Relaxed point defects in Zn2GeSiN4 (P21)

Each is one defect in a periodic cell, named by the atoms that it adds and removes. Nearby atoms may have rearranged, and its site needn't be the most stable one. Unless it was free, the lattice is the bulk crystal's, which may come from another functional.

Mo in place of one Ge atom (Ge7MoN32Si8Zn16, charge -2, atomic moments summing to 1.5 μB), loosely relaxed in HSE06:
64
Lattice="-5.3192 5.0975 -6.3381 -5.3192 -5.0975 -6.3381 -5.3658 5.0975 6.3457" pbc="T T T"
Zn -10.268 -0.001 -10.312
N -7.577 1.876 -8.672
Zn -11.108 2.575 -8.667
Ge -7.549 0.053 -8.639
N -8.611 -0.516 -7.212
Si -10.262 -0.003 -7.104
Zn -8.457 2.579 -7.084
N -10.355 1.739 -6.941
N -5.648 -0.816 -5.742
N -10.931 4.28 -5.737
N -5.631 4.272 -5.74
Si -5.778 -2.558 -5.563
Zn -7.518 0.016 -5.572
Si -11.047 2.542 -5.569
Si -5.715 2.532 -5.566
Zn -12.826 5.089 -5.596
Zn -7.514 5.117 -5.58
N -7.443 -3.044 -5.503
N -12.711 2.055 -5.451
N -7.374 2.04 -5.429
N -5.081 -3.097 -4.1
N -10.179 2.047 -4.135
N -4.838 2.058 -4.132
Zn -10.25 0.001 -3.979
Zn -4.868 -0.032 -3.99
Ge -8.399 2.584 -3.985
Zn -10.251 5.111 -3.978
N -8.335 -0.669 -3.876
N -8.331 4.433 -3.875
N -13.678 4.484 -3.867
N -2.299 1.885 -2.484
Ge -2.266 0.009 -2.383
N -7.677 1.885 -2.442
Zn -5.753 2.54 -2.356
N -7.699 6.978 -2.442
Zn -11.095 7.67 -2.356
Ge -7.607 0.034 -2.333
Zn -11.086 2.541 -2.348
Ge -7.606 5.132 -2.324
N -5.822 -0.48 -2.189
N -11.129 4.575 -2.201
N -5.828 4.582 -2.182
N -8.635 -0.512 -0.879
N -3.269 -0.502 -0.883
N -8.625 4.593 -0.866
Si -10.294 -0.006 -0.756
Si -4.92 0.002 -0.773
Zn -3.131 2.568 -0.814
Si -10.285 5.082 -0.757
Zn -8.508 2.566 -0.741
Zn -8.506 7.649 -0.748
N -10.404 1.733 -0.579
N -4.962 1.743 -0.642
N -10.376 6.823 -0.585
N -5.622 4.29 0.608
N -7.28 1.976 0.729
Si -5.683 2.541 0.72
Zn -7.545 5.069 0.807
N -4.865 2.053 2.19
Mo -8.481 2.338 2.236
Ge -3.086 2.576 2.339
Ge -8.42 7.701 2.345
N -8.367 4.408 2.458
N -5.825 4.613 4.138

Co in place of one Zn atom (CoGe8N32Si8Zn15, charge +3, atomic moments summing to 2 μB), loosely relaxed in r2SCAN:
64
Lattice="-5.3192 5.0975 -6.3381 -5.3192 -5.0975 -6.3381 -5.3658 5.0975 6.3457" pbc="T T T"
Zn -10.226 0.001 -10.317
Ge -7.575 -0.009 -8.672
N -7.706 1.9 -8.724
Zn -11.073 2.555 -8.716
N -8.59 -0.525 -7.201
Si -10.253 -0.034 -7.099
Co -8.473 2.532 -7.092
N -10.275 1.758 -6.942
N -5.634 -0.796 -5.728
N -10.975 4.294 -5.712
N -5.631 4.302 -5.739
Si -5.723 -2.546 -5.583
Zn -7.511 -0.033 -5.573
Si -5.697 2.565 -5.604
Zn -12.867 5.098 -5.562
N -7.392 -3.073 -5.468
N -12.723 2.027 -5.471
N -7.437 2.073 -5.539
Si -11.068 2.565 -5.545
Zn -7.476 5.112 -5.539
N -4.864 -3.06 -4.131
N -10.212 2.033 -4.116
N -4.881 2.045 -4.146
Zn -10.246 -0.008 -3.985
Zn -4.921 0.007 -3.985
Ge -8.44 2.579 -3.976
Zn -10.258 5.101 -3.973
N -8.338 -0.673 -3.89
N -13.692 4.422 -3.877
N -8.347 4.425 -3.887
N -7.639 1.874 -2.465
Ge -2.236 0.012 -2.36
N -2.34 1.862 -2.447
Zn -5.739 2.548 -2.357
N -7.643 6.97 -2.44
Ge -7.592 0.013 -2.343
Zn -11.112 2.55 -2.345
Ge -7.589 5.111 -2.335
Zn -11.073 7.656 -2.347
N -5.801 -0.518 -2.21
N -11.154 4.596 -2.209
N -5.798 4.596 -2.205
N -3.279 -0.628 -0.895
N -8.616 -0.51 -0.872
N -8.623 4.566 -0.873
Si -10.278 0.008 -0.772
Si -4.967 -0.022 -0.757
Zn -8.495 2.55 -0.773
Zn -3.154 2.542 -0.765
Si -10.286 5.095 -0.763
Zn -8.484 7.659 -0.769
N -5.023 1.725 -0.602
N -10.373 1.755 -0.616
N -10.376 6.847 -0.625
N -5.654 4.29 0.616
Si -5.733 2.543 0.779
Zn -7.531 5.102 0.758
N -7.405 2.019 0.903
N -4.886 2.039 2.235
Ge -8.457 2.59 2.337
Ge -8.438 7.659 2.343
Ge -3.086 2.567 2.351
N -8.376 4.434 2.449
N -5.824 4.584 4.126

Co in place of one Zn atom (CoGe8N32Si8Zn15, charge -1, atomic moments summing to 1.9 μB), relaxed in r2SCAN:
64
Lattice="-5.3192 5.0975 -6.3381 -5.3192 -5.0975 -6.3381 -5.3658 5.0975 6.3457" pbc="T T T"
Co -10.308 -0.039 -10.346
N -7.632 1.878 -8.79
Ge -7.607 0.017 -8.696
Zn -11.054 2.512 -8.712
N -8.603 -0.513 -7.202
Si -10.268 -0.006 -7.096
Zn -8.469 2.56 -7.108
N -10.349 1.745 -6.938
N -5.648 4.259 -5.796
N -5.636 -0.805 -5.733
N -10.97 4.293 -5.722
Si -5.71 -2.561 -5.562
Zn -7.509 0.003 -5.573
Si -11.061 2.548 -5.568
Si -5.72 2.542 -5.584
Zn -12.883 5.111 -5.552
N -7.384 -3.057 -5.467
N -12.723 2.033 -5.458
N -7.385 2.03 -5.461
Zn -7.475 5.106 -5.547
N -4.857 -3.022 -4.13
N -10.196 2.046 -4.125
N -4.855 2.034 -4.141
Zn -10.247 0.004 -3.977
Zn -4.905 -0.008 -3.985
Ge -8.404 2.568 -3.993
Zn -10.261 5.096 -3.968
N -8.337 -0.677 -3.882
N -13.685 4.42 -3.885
N -8.351 4.423 -3.877
N -2.322 1.872 -2.452
N -7.656 1.872 -2.449
Zn -5.742 2.569 -2.365
N -7.664 6.971 -2.442
Zn -11.096 7.649 -2.351
Ge -7.587 0.015 -2.337
Ge -2.252 0.017 -2.341
Zn -11.102 2.557 -2.347
Ge -7.585 5.113 -2.331
N -5.801 -0.511 -2.202
N -11.16 4.593 -2.201
N -5.825 4.58 -2.152
N -8.619 -0.513 -0.878
N -3.275 -0.508 -0.866
N -8.63 4.581 -0.866
Si -10.285 -0.006 -0.762
Si -4.942 -0.005 -0.76
Zn -8.494 2.557 -0.761
Zn -3.151 2.559 -0.769
Si -10.292 5.086 -0.765
Zn -8.496 7.654 -0.761
N -10.379 1.744 -0.611
N -5.034 1.743 -0.605
N -10.374 6.831 -0.611
N -5.645 4.291 0.637
Si -5.741 2.545 0.775
Zn -7.534 5.101 0.775
N -7.403 2.039 0.883
N -4.871 2.039 2.212
Ge -3.08 2.563 2.346
Ge -8.433 7.679 2.349
Ge -8.448 2.559 2.35
N -8.361 4.424 2.461
N -5.823 4.598 4.115

Co in place of one Zn atom (CoGe8N32Si8Zn15, atomic moments summing to 2.8 μB), relaxed in r2SCAN:
64
Lattice="-5.3192 5.0975 -6.3381 -5.3192 -5.0975 -6.3381 -5.3658 5.0975 6.3457" pbc="T T T"
Zn -10.231 -0.001 -10.32
N -7.651 1.874 -8.786
Ge -7.577 0.015 -8.682
Zn -11.063 2.547 -8.695
N -8.601 -0.512 -7.213
Si -10.265 -0.008 -7.103
Co -8.471 2.542 -7.093
N -10.351 1.742 -6.946
N -5.631 -0.808 -5.729
N -10.973 4.289 -5.724
N -5.627 4.29 -5.729
Si -5.72 -2.556 -5.577
Zn -7.513 0.01 -5.57
Si -11.064 2.543 -5.568
Si -5.715 2.543 -5.574
Zn -12.855 5.103 -5.566
Zn -7.513 5.097 -5.574
N -7.383 -3.066 -5.466
N -12.728 2.033 -5.462
N -7.383 2.038 -5.468
N -4.856 -3.058 -4.136
N -10.196 2.04 -4.129
N -4.853 2.039 -4.133
Zn -10.254 -0.002 -3.977
Zn -4.912 -0.002 -3.981
Ge -8.406 2.565 -3.992
Zn -10.255 5.097 -3.977
N -8.345 -0.677 -3.886
N -13.689 4.42 -3.882
N -8.346 4.421 -3.886
N -2.319 1.869 -2.452
N -7.656 6.969 -2.452
N -7.656 1.871 -2.449
Zn -11.096 2.546 -2.354
Zn -5.748 2.547 -2.357
Ge -7.598 0.015 -2.341
Ge -2.259 0.012 -2.343
Ge -7.599 5.113 -2.34
Zn -11.103 7.644 -2.348
N -5.809 -0.509 -2.206
N -11.152 4.589 -2.203
N -5.81 4.589 -2.206
N -8.624 -0.514 -0.872
N -3.282 -0.527 -0.877
N -8.624 4.582 -0.872
Si -10.287 -0.006 -0.762
Si -4.944 -0.01 -0.764
Zn -8.493 2.555 -0.766
Zn -3.15 2.557 -0.77
Si -10.288 5.09 -0.761
Zn -8.493 7.653 -0.769
N -10.376 1.742 -0.609
N -5.031 1.74 -0.609
N -10.375 6.838 -0.606
N -5.653 4.289 0.614
Si -5.74 2.541 0.769
Zn -7.536 5.103 0.772
N -7.404 2.032 0.878
N -4.879 2.041 2.214
Ge -8.433 2.566 2.344
Ge -3.087 2.564 2.342
Ge -8.429 7.661 2.348
N -8.369 4.42 2.455
N -5.833 4.588 4.135

Co in place of one Zn atom (CoGe8N32Si8Zn15, charge +2, atomic moments summing to 2.8 μB), loosely relaxed in r2SCAN:
64
Lattice="-5.3192 5.0975 -6.3381 -5.3192 -5.0975 -6.3381 -5.3658 5.0975 6.3457" pbc="T T T"
Zn -10.23 -0.002 -10.32
Ge -7.574 -0.001 -8.674
N -7.696 1.899 -8.73
Zn -11.068 2.554 -8.716
N -8.59 -0.519 -7.204
Si -10.253 -0.036 -7.094
Co -8.48 2.528 -7.089
N -10.279 1.757 -6.935
N -5.631 -0.8 -5.727
N -10.974 4.294 -5.71
N -5.632 4.298 -5.739
Si -5.72 -2.55 -5.583
Zn -7.507 -0.021 -5.575
Si -5.7 2.559 -5.607
Zn -12.865 5.1 -5.563
N -7.388 -3.071 -5.466
N -12.722 2.031 -5.471
N -7.437 2.071 -5.534
Si -11.068 2.562 -5.548
Zn -7.488 5.112 -5.545
N -4.857 -3.061 -4.133
N -10.208 2.038 -4.118
N -4.881 2.043 -4.148
Zn -10.249 -0.005 -3.98
Zn -4.92 0.002 -3.981
Ge -8.435 2.582 -3.978
Zn -10.257 5.104 -3.969
N -8.337 -0.669 -3.891
N -13.693 4.421 -3.877
N -8.344 4.429 -3.886
N -7.641 1.876 -2.465
Ge -2.244 0.006 -2.357
N -2.341 1.858 -2.449
Zn -5.739 2.55 -2.354
N -7.641 6.973 -2.443
Zn -11.081 7.652 -2.352
Ge -7.595 0.016 -2.341
Zn -11.114 2.547 -2.346
Ge -7.593 5.114 -2.332
N -5.803 -0.516 -2.204
N -11.155 4.591 -2.206
N -5.8 4.602 -2.201
N -3.283 -0.625 -0.891
N -8.62 -0.51 -0.873
N -8.623 4.572 -0.875
Si -10.283 0.003 -0.771
Si -4.961 -0.023 -0.754
Zn -3.154 2.548 -0.767
Zn -8.494 2.551 -0.771
Si -10.286 5.089 -0.762
Zn -8.49 7.659 -0.772
N -10.373 1.748 -0.614
N -5.022 1.723 -0.604
N -10.376 6.84 -0.624
N -5.651 4.287 0.618
Si -5.733 2.538 0.773
Zn -7.531 5.101 0.762
N -7.401 2.023 0.897
N -4.881 2.042 2.229
Ge -8.446 2.585 2.334
Ge -3.082 2.57 2.348
Ge -8.439 7.658 2.341
N -8.375 4.431 2.447
N -5.828 4.587 4.127

Co in place of one Zn atom (CoGe8N32Si8Zn15, charge -3), loosely relaxed in r2SCAN:
64
Lattice="-5.3192 5.0975 -6.3381 -5.3192 -5.0975 -6.3381 -5.3658 5.0975 6.3457" pbc="T T T"
Zn -10.233 -0.013 -10.313
Ge -7.592 0.053 -8.659
N -7.665 1.896 -8.746
Zn -10.893 2.588 -8.633
N -8.592 -0.61 -7.227
Si -10.262 -0.129 -7.119
Co -8.998 2.834 -7.032
N -10.457 1.52 -6.943
N -5.6 -0.814 -5.741
N -5.593 4.274 -5.739
Si -5.705 -2.557 -5.578
Zn -7.523 0.012 -5.614
Si -5.694 2.518 -5.588
Si -10.868 2.601 -5.646
N -11.106 4.381 -5.648
Zn -12.92 5.135 -5.569
Zn -7.475 5.092 -5.574
N -7.364 -3.051 -5.459
N -7.3 1.968 -5.472
N -12.642 2.068 -5.483
N -4.842 -3.075 -4.159
N -4.792 2.037 -4.159
Ge -8.446 2.602 -4.181
N -10.221 2.01 -4.095
Zn -10.258 -0.011 -4.027
Zn -4.895 0.004 -3.983
Zn -10.265 5.098 -3.973
N -8.355 -0.683 -3.916
N -13.701 4.436 -3.862
N -8.344 4.455 -3.897
N -7.723 1.928 -2.526
N -2.287 1.885 -2.481
N -7.592 6.972 -2.463
Ge -2.23 0.023 -2.353
Ge -7.621 0.078 -2.389
Zn -5.766 2.447 -2.376
Zn -11.078 2.557 -2.366
Ge -7.566 5.109 -2.352
N -5.855 -0.46 -2.257
Zn -11.139 7.637 -2.325
N -5.807 4.484 -2.239
N -11.154 4.599 -2.184
N -8.628 -0.502 -0.91
N -3.177 -0.388 -0.853
N -8.599 4.592 -0.875
Si -4.914 -0.214 -0.758
Si -10.286 -0.015 -0.784
Zn -3.179 2.46 -0.784
Zn -8.483 2.56 -0.795
Si -10.262 5.097 -0.766
Zn -8.409 7.661 -0.77
N -10.38 1.733 -0.615
N -5.048 1.654 -0.616
N -10.315 6.842 -0.621
N -5.655 4.194 0.602
Si -5.743 2.46 0.755
Zn -7.478 5.144 0.765
N -7.434 2.047 0.878
N -4.869 2.029 2.224
Ge -8.366 7.679 2.309
Ge -8.426 2.57 2.389
Ge -3.07 2.559 2.352
N -8.345 4.433 2.434
N -5.806 4.577 4.108

Co in place of one Zn atom (CoGe8N32Si8Zn15, charge -2, atomic moments summing to 1.1 μB), loosely relaxed in r2SCAN:
64
Lattice="-5.3192 5.0975 -6.3381 -5.3192 -5.0975 -6.3381 -5.3658 5.0975 6.3457" pbc="T T T"
Zn -10.221 -0.01 -10.317
N -7.658 1.898 -8.752
Ge -7.586 0.063 -8.658
Zn -11.029 2.568 -8.678
N -8.62 -0.548 -7.223
Si -10.274 -0.005 -7.116
N -10.416 1.713 -6.979
Co -8.497 2.587 -6.65
N -5.599 -0.83 -5.734
N -11.015 4.319 -5.732
N -5.596 4.271 -5.722
Si -5.712 -2.57 -5.568
Zn -7.51 -0.044 -5.596
Si -5.632 2.51 -5.584
Si -10.986 2.552 -5.574
Zn -7.534 5.033 -5.603
Zn -12.871 5.118 -5.577
N -7.379 -3.077 -5.466
N -12.696 2.061 -5.463
N -7.171 1.87 -5.405
Ge -8.497 2.612 -4.256
N -4.851 -3.063 -4.126
N -4.77 2.042 -4.129
Zn -10.28 -0.006 -3.971
Zn -4.898 0.01 -3.989
N -10.307 2.001 -4.05
Zn -10.266 5.098 -3.982
N -8.37 -0.698 -3.907
N -13.668 4.438 -3.87
N -8.359 4.465 -3.876
N -7.729 1.916 -2.566
N -7.638 6.98 -2.458
Ge -7.624 0.073 -2.395
N -2.32 1.863 -2.425
Zn -5.806 2.532 -2.416
Ge -2.28 -0.002 -2.325
Zn -11.11 2.553 -2.318
Ge -7.593 5.119 -2.347
Zn -11.136 7.635 -2.31
N -5.836 -0.485 -2.229
N -11.158 4.601 -2.184
N -5.81 4.57 -2.222
N -8.622 -0.492 -0.905
N -3.321 -0.484 -0.889
N -8.603 4.575 -0.869
Si -10.289 -0.015 -0.764
Si -4.965 -0.002 -0.776
Zn -8.486 2.547 -0.826
Zn -3.182 2.533 -0.765
Si -10.261 5.089 -0.761
Zn -8.426 7.678 -0.769
N -10.373 1.728 -0.595
N -5.078 1.753 -0.629
N -10.279 6.837 -0.628
N -5.662 4.286 0.604
Si -5.763 2.545 0.759
Zn -7.526 5.135 0.772
N -7.43 2.05 0.866
N -4.897 2.044 2.203
Ge -3.095 2.545 2.341
Ge -8.423 2.562 2.377
N -8.358 4.422 2.447
Ge -8.369 7.676 2.362
N -5.847 4.572 4.152

Co in place of one Zn atom (CoGe20N80Si20Zn39, charge +1, atomic moments summing to 3.6 μB), relaxed in r2SCAN:
160
Lattice="0.0466 0 -12.6838 -5.3192 10.195 -6.3381 10.6618 5.0975 6.3343" pbc="T T T"
Ge -3.015 7.661 -16.678
Zn -4.872 10.19 -16.669
N -2.958 9.526 -16.569
N -2.27 6.973 -15.131
Ge -2.212 5.112 -15.029
Ge -2.208 10.194 -15.024
N -0.419 9.697 -14.895
N 2.109 9.679 -13.559
Si 0.448 5.092 -13.451
N -3.225 9.679 -13.55
Si 0.45 10.191 -13.452
Zn 2.245 12.751 -13.455
Zn -3.107 7.638 -13.442
Si -4.891 10.172 -13.447
N 0.357 6.841 -13.293
N 0.347 11.94 -13.302
N -0.262 4.293 -12.073
N -0.265 9.394 -12.076
N 5.077 14.488 -12.078
Si -0.359 2.545 -11.922
Zn -2.148 5.105 -11.917
Si -0.355 7.641 -11.917
Zn -2.139 10.184 -11.912
Zn 3.2 10.199 -11.917
Si 4.986 12.739 -11.921
N -2.018 7.132 -11.805
N 3.326 7.125 -11.805
N 3.321 12.225 -11.812
N 0.506 2.038 -10.477
N 0.511 7.141 -10.475
N 0.495 12.233 -10.485
N 5.854 12.239 -10.48
Ge 2.286 2.574 -10.352
Zn 0.448 5.107 -10.33
Ge -3.04 7.662 -10.335
Ge 2.304 7.657 -10.336
Zn -4.895 10.187 -10.315
Zn 0.456 10.188 -10.323
Zn 5.795 10.195 -10.333
Ge 2.298 12.757 -10.344
N 2.359 4.424 -10.237
N -2.979 9.525 -10.235
N 2.362 9.513 -10.233
N 2.993 1.888 -8.753
N -2.29 6.973 -8.789
N 3.045 6.955 -8.784
N 3.041 12.067 -8.797
Zn -0.394 2.551 -8.718
Zn 4.966 2.552 -8.704
Ge -2.237 5.115 -8.686
Ge 3.123 5.104 -8.699
Zn -0.382 7.645 -8.694
Zn 4.96 7.649 -8.706
Ge -2.232 10.206 -8.685
Ge 3.108 10.209 -8.689
Zn 4.952 12.74 -8.705
N 4.906 4.582 -8.558
N 4.898 9.686 -8.555
N 4.902 14.792 -8.55
N -0.44 4.583 -8.547
N -0.441 9.685 -8.549
N 2.091 4.497 -7.226
N 7.43 4.579 -7.226
N -3.253 9.679 -7.215
N 2.088 9.677 -7.217
N 7.429 9.681 -7.223
Co 2.218 2.524 -7.097
Si 0.416 5.076 -7.106
Si 5.773 5.096 -7.119
Zn -3.131 7.651 -7.103
Zn 2.22 7.659 -7.106
Zn 7.56 7.657 -7.119
Si -4.918 10.189 -7.105
Si 0.425 10.188 -7.109
Si 5.764 10.188 -7.114
Zn 2.21 12.747 -7.111
N 0.386 1.754 -6.954
N 5.675 6.839 -6.961
N 5.669 11.938 -6.956
N 0.348 6.82 -6.948
N 0.325 11.936 -6.949
N -0.282 4.29 -5.725
N 5.056 4.294 -5.742
N -0.283 9.38 -5.736
N 5.055 9.386 -5.737
N 5.057 14.491 -5.736
Si -0.379 2.552 -5.565
Si 4.976 2.552 -5.59
Zn -2.178 5.107 -5.573
Zn 3.187 5.11 -5.563
Zn 8.513 5.104 -5.585
Si -0.373 7.633 -5.574
Si 4.968 7.639 -5.582
Zn -2.163 10.191 -5.575
Zn 3.176 10.203 -5.576
Si 4.961 12.738 -5.577
N 3.27 2.069 -5.511
N -2.038 7.129 -5.465
N 3.302 7.119 -5.471
N 8.642 7.129 -5.476
N 3.297 12.227 -5.469
N 0.482 2.036 -4.134
N 0.49 7.139 -4.132
N 5.833 7.139 -4.14
N 0.477 12.231 -4.126
N 5.83 12.238 -4.138
Ge 2.26 2.573 -3.983
Zn 0.426 5.109 -3.973
Zn 5.779 5.104 -3.986
Ge 2.282 7.659 -3.995
Ge 7.624 7.665 -4.004
Zn 0.436 10.187 -3.994
Zn 5.771 10.196 -3.99
Ge 2.278 12.756 -3.995
N 2.336 4.423 -3.895
N 7.68 4.419 -3.899
N 2.341 9.514 -3.894
N 7.683 9.521 -3.898
N 3.031 1.871 -2.463
N 8.375 6.968 -2.457
N 3.024 12.064 -2.452
Zn 4.936 2.553 -2.359
Ge 8.424 5.109 -2.351
N 3.029 6.97 -2.449
Zn -0.407 7.645 -2.355
Zn 4.938 7.65 -2.36
Zn 4.932 12.741 -2.359
Zn -0.416 2.548 -2.347
Ge 3.088 5.115 -2.345
Ge 3.086 10.208 -2.347
N -0.467 4.589 -2.206
N 4.878 4.589 -2.213
N 4.878 9.688 -2.212
N 4.877 14.783 -2.209
N 2.065 4.575 -0.88
N 7.405 4.577 -0.883
N 7.407 9.679 -0.881
Zn 2.192 2.549 -0.768
Si 5.743 5.092 -0.772
Zn 2.196 7.652 -0.762
Zn 7.53 7.655 -0.778
Si 5.742 10.19 -0.771
N 0.312 1.742 -0.609
N 5.652 6.839 -0.615
N 5.65 11.937 -0.612
N 5.03 4.288 0.604
N 5.033 9.387 0.605
Si 4.939 2.543 0.766
Zn 3.15 5.104 0.757
Zn 8.486 5.098 0.756
Si 4.942 7.64 0.762
N 3.275 2.024 0.887
N 8.63 7.124 0.855
N 5.812 7.136 2.201
Zn 5.76 5.101 2.342
Ge 7.603 7.66 2.335
N 7.66 4.417 2.442
N 7.66 9.517 2.442
N 8.345 6.968 3.881
Ge 8.405 5.111 3.987

Co in place of one Zn atom (CoGe8N32Si8Zn15, charge +2, atomic moments summing to 4.5 μB), loosely relaxed in HSE06:
64
Lattice="-5.3192 5.0975 -6.3381 -5.3192 -5.0975 -6.3381 -5.3658 5.0975 6.3457" pbc="T T T"
Zn -10.226 0 -10.317
N -7.711 1.881 -8.753
Ge -7.58 0.004 -8.683
Zn -11.083 2.553 -8.717
N -8.594 -0.518 -7.219
Si -10.257 -0.018 -7.104
Co -8.464 2.53 -7.09
N -10.282 1.755 -6.938
N -5.632 -0.805 -5.73
N -10.962 4.283 -5.725
N -5.627 4.296 -5.732
Si -5.721 -2.555 -5.579
Zn -7.506 -0.01 -5.568
Si -11.058 2.547 -5.557
Si -5.706 2.556 -5.58
Zn -12.85 5.099 -5.566
Zn -7.496 5.107 -5.558
N -7.389 -3.066 -5.459
N -12.716 2.028 -5.463
N -7.415 2.08 -5.501
N -4.853 -3.055 -4.14
N -10.195 2.04 -4.126
N -4.854 2.048 -4.141
Zn -10.256 -0.006 -3.975
Zn -4.91 0.003 -3.984
Ge -8.418 2.578 -3.977
Zn -10.254 5.101 -3.976
N -8.342 -0.676 -3.889
N -13.682 4.414 -3.881
N -8.342 4.422 -3.884
N -7.656 1.87 -2.462
N -2.335 1.856 -2.456
N -7.662 6.968 -2.452
Ge -2.251 0.012 -2.355
Zn -5.747 2.545 -2.352
Ge -7.604 0.024 -2.341
Zn -11.107 2.546 -2.343
Ge -7.608 5.121 -2.338
Zn -11.091 7.644 -2.346
N -5.817 -0.507 -2.209
N -11.159 4.602 -2.204
N -5.814 4.603 -2.2
N -3.281 -0.598 -0.897
N -8.622 -0.513 -0.881
N -8.624 4.583 -0.878
Si -10.288 0.006 -0.758
Si -4.954 -0.016 -0.767
Zn -8.492 2.549 -0.762
Zn -3.149 2.543 -0.766
Si -10.289 5.098 -0.758
Zn -8.493 7.652 -0.768
N -10.38 1.748 -0.608
N -5.023 1.726 -0.601
N -10.387 6.843 -0.608
N -5.644 4.287 0.61
Si -5.734 2.536 0.773
Zn -7.532 5.096 0.767
N -7.399 2.029 0.897
N -4.879 2.047 2.222
Ge -8.444 2.575 2.333
Ge -3.088 2.564 2.346
Ge -8.428 7.657 2.342
N -8.364 4.419 2.453
N -5.833 4.586 4.137

Co in place of one Zn atom (CoGe8N32Si8Zn15, charge +1, atomic moments summing to 3.7 μB), loosely relaxed in HSE06:
64
Lattice="-5.3192 5.0975 -6.3381 -5.3192 -5.0975 -6.3381 -5.3658 5.0975 6.3457" pbc="T T T"
Zn -10.227 -0.002 -10.323
Ge -7.581 -0.005 -8.687
N -7.707 1.879 -8.75
Zn -11.08 2.552 -8.711
N -8.593 -0.502 -7.216
Si -10.257 -0.02 -7.105
Co -8.461 2.523 -7.091
N -10.289 1.758 -6.939
N -5.628 -0.805 -5.736
N -10.961 4.286 -5.725
N -5.627 4.296 -5.74
Si -5.724 -2.553 -5.578
Zn -7.507 -0.012 -5.569
Si -11.066 2.552 -5.553
Si -5.708 2.559 -5.585
Zn -12.857 5.096 -5.57
Zn -7.5 5.108 -5.56
N -7.389 -3.063 -5.457
N -12.719 2.032 -5.46
N -7.417 2.081 -5.504
N -4.851 -3.052 -4.142
N -10.19 2.045 -4.131
N -4.861 2.048 -4.147
Zn -10.248 -0.006 -3.977
Zn -4.911 0 -3.986
Ge -8.418 2.578 -3.97
Zn -10.248 5.103 -3.976
N -8.336 -0.679 -3.883
N -13.686 4.409 -3.878
N -8.339 4.419 -3.881
N -7.651 1.864 -2.463
N -2.339 1.854 -2.453
Ge -2.252 0.008 -2.359
N -7.657 6.964 -2.449
Ge -7.6 0.013 -2.343
Zn -11.11 2.547 -2.349
Zn -5.746 2.549 -2.35
Ge -7.603 5.115 -2.339
Zn -11.093 7.65 -2.347
N -5.813 -0.505 -2.202
N -11.164 4.605 -2.202
N -5.813 4.606 -2.198
N -3.282 -0.604 -0.893
N -8.622 -0.509 -0.881
N -8.625 4.582 -0.881
Si -10.281 0.002 -0.767
Si -4.952 -0.018 -0.765
Zn -8.491 2.548 -0.763
Zn -3.15 2.555 -0.763
Si -10.284 5.092 -0.765
Zn -8.495 7.653 -0.766
N -10.382 1.746 -0.607
N -5.023 1.725 -0.595
N -10.391 6.838 -0.608
N -5.643 4.288 0.607
Si -5.738 2.54 0.776
Zn -7.534 5.096 0.764
N -7.4 2.03 0.901
N -4.876 2.051 2.22
Ge -8.444 2.576 2.334
Ge -8.432 7.653 2.345
Ge -3.083 2.566 2.353
N -8.367 4.416 2.456
N -5.84 4.594 4.14

Co in place of one Zn atom (CoGe8N32Si8Zn15, atomic moments summing to 2.8 μB), relaxed in HSE06:
64
Lattice="-5.3192 5.0975 -6.3381 -5.3192 -5.0975 -6.3381 -5.3658 5.0975 6.3457" pbc="T T T"
Zn -10.227 -0.002 -10.322
N -7.651 1.868 -8.793
Ge -7.579 0.019 -8.687
Zn -11.071 2.546 -8.692
N -8.602 -0.505 -7.222
Si -10.266 -0.007 -7.106
Co -8.472 2.537 -7.093
N -10.356 1.738 -6.942
N -5.625 -0.811 -5.734
N -10.967 4.287 -5.73
N -5.624 4.287 -5.734
Si -5.72 -2.556 -5.572
Zn -7.51 0.005 -5.572
Si -11.061 2.542 -5.568
Si -5.716 2.542 -5.57
Zn -12.854 5.1 -5.57
Zn -7.514 5.096 -5.577
N -7.382 -3.061 -5.456
N -12.723 2.037 -5.451
N -7.38 2.04 -5.456
N -4.846 -3.051 -4.138
N -10.188 2.046 -4.133
N -4.845 2.046 -4.136
Zn -10.251 -0.004 -3.98
Zn -4.907 -0.003 -3.984
Ge -8.403 2.566 -3.991
Zn -10.25 5.096 -3.98
N -8.339 -0.683 -3.881
N -13.683 4.414 -3.878
N -8.34 4.415 -3.88
N -7.666 1.866 -2.454
N -2.325 1.866 -2.457
N -7.664 6.964 -2.455
Zn -11.099 2.546 -2.352
Zn -5.755 2.545 -2.355
Ge -7.603 0.016 -2.342
Ge -2.262 0.015 -2.345
Ge -7.603 5.115 -2.342
Zn -11.104 7.645 -2.349
N -5.818 -0.502 -2.203
N -11.161 4.596 -2.199
N -5.818 4.595 -2.203
N -8.626 -0.511 -0.881
N -3.284 -0.521 -0.887
N -8.626 4.587 -0.881
Si -10.288 -0.007 -0.764
Si -4.943 -0.01 -0.768
Zn -8.496 2.552 -0.762
Zn -3.152 2.554 -0.765
Si -10.288 5.091 -0.763
Zn -8.495 7.649 -0.762
N -10.382 1.738 -0.602
N -5.037 1.737 -0.604
N -10.381 6.836 -0.601
N -5.648 4.286 0.608
Si -5.741 2.541 0.77
Zn -7.534 5.1 0.769
N -7.404 2.037 0.886
N -4.87 2.047 2.207
Ge -8.427 2.566 2.348
Ge -3.084 2.565 2.346
Ge -8.426 7.662 2.35
N -8.362 4.415 2.46
N -5.841 4.596 4.139
